Relaxed structures from a DFT study of pyrrole adsorbed on bare Si(100), with buckled dimers (p(2×2))

They can include metastable forms and reference structures, such as a clean host or a free molecule. Learned potentials proposed many of the starting structures, and made any amorphous part.

A slab (C4H21NSi56), relaxed in r2SCAN+rVV10 with the first 32 atoms held:
82
Lattice="10.8715 0 0 0 10.8715 0 0 0 30" pbc="T T F"
H 0.814 0.797 5.007
H 6.227 0.815 5
H 1.92 1.904 5.007
H 7.338 1.927 5
H 3.515 3.532 5.007
H 8.969 3.509 5
H 4.622 4.638 5.007
H 10.08 4.62 5
H 6.25 6.233 5.007
H 0.791 6.251 5
H 7.356 7.339 5.007
H 1.903 7.362 5
H 3.533 8.945 5
H 8.951 8.968 5.007
H 4.644 10.056 5
H 10.057 10.074 5.007
Si 0 0 5.929
Si 5.436 0 5.929
Si 2.718 2.718 5.929
Si 8.154 2.718 5.929
Si 0 5.436 5.929
Si 5.436 5.436 5.929
Si 2.718 8.154 5.929
Si 8.154 8.154 5.929
Si 4.077 1.359 7.287
Si 9.513 1.359 7.287
Si 1.359 4.077 7.287
Si 6.795 4.077 7.287
Si 4.077 6.795 7.287
Si 9.513 6.795 7.287
Si 1.359 9.513 7.287
Si 6.795 9.513 7.287
Si 8.142 0.011 8.643
Si 5.481 2.672 8.638
Si 10.829 2.762 8.645
Si 2.711 5.443 8.646
Si 8.169 5.425 8.644
Si 0.046 8.106 8.641
Si 5.391 8.2 8.643
Si 2.727 10.862 8.647
Si 1.345 1.386 9.909
Si 4.099 4.046 9.902
Si 6.772 6.81 9.898
Si 9.533 9.489 9.898
Si 6.814 1.34 10.093
Si 9.496 4.098 10.101
Si 1.381 6.774 10.097
Si 4.057 9.536 10.103
Si 2.712 2.727 11.241
Si 5.437 5.433 11.214
Si 8.147 8.155 11.223
Si 10.87 10.869 11.22
Si 5.425 0.022 11.508
Si 8.143 2.724 11.499
Si 0.011 5.431 11.509
Si 2.723 8.147 11.505
Si 9.649 1.36 12.745
Si 4.214 6.739 12.72
Si 9.519 6.945 12.747
Si 6.796 9.389 12.749
Si 1.218 9.52 12.748
Si 4.092 1.541 12.782
Si 1.402 3.949 12.759
Si 6.627 4.065 12.76
Si 2.036 0.71 13.475
Si 7.466 6.112 13.459
Si 8.855 10.178 13.499
Si 3.306 4.851 13.829
Si 5.885 7.696 14.134
Si 0.448 2.272 14.16
Si 10.434 8.6 14.206
Si 5.001 3.175 14.264
H 2.126 6.486 15.402
C 2.751 5.645 15.697
H 4.631 6.665 15.977
H 1.278 4.069 16.259
N 3.975 5.959 16.337
C 2.233 4.536 16.448
C 4.265 5.032 17.241
C 3.19 4.136 17.356
H 5.219 5.026 17.745
H 3.154 3.284 18.013
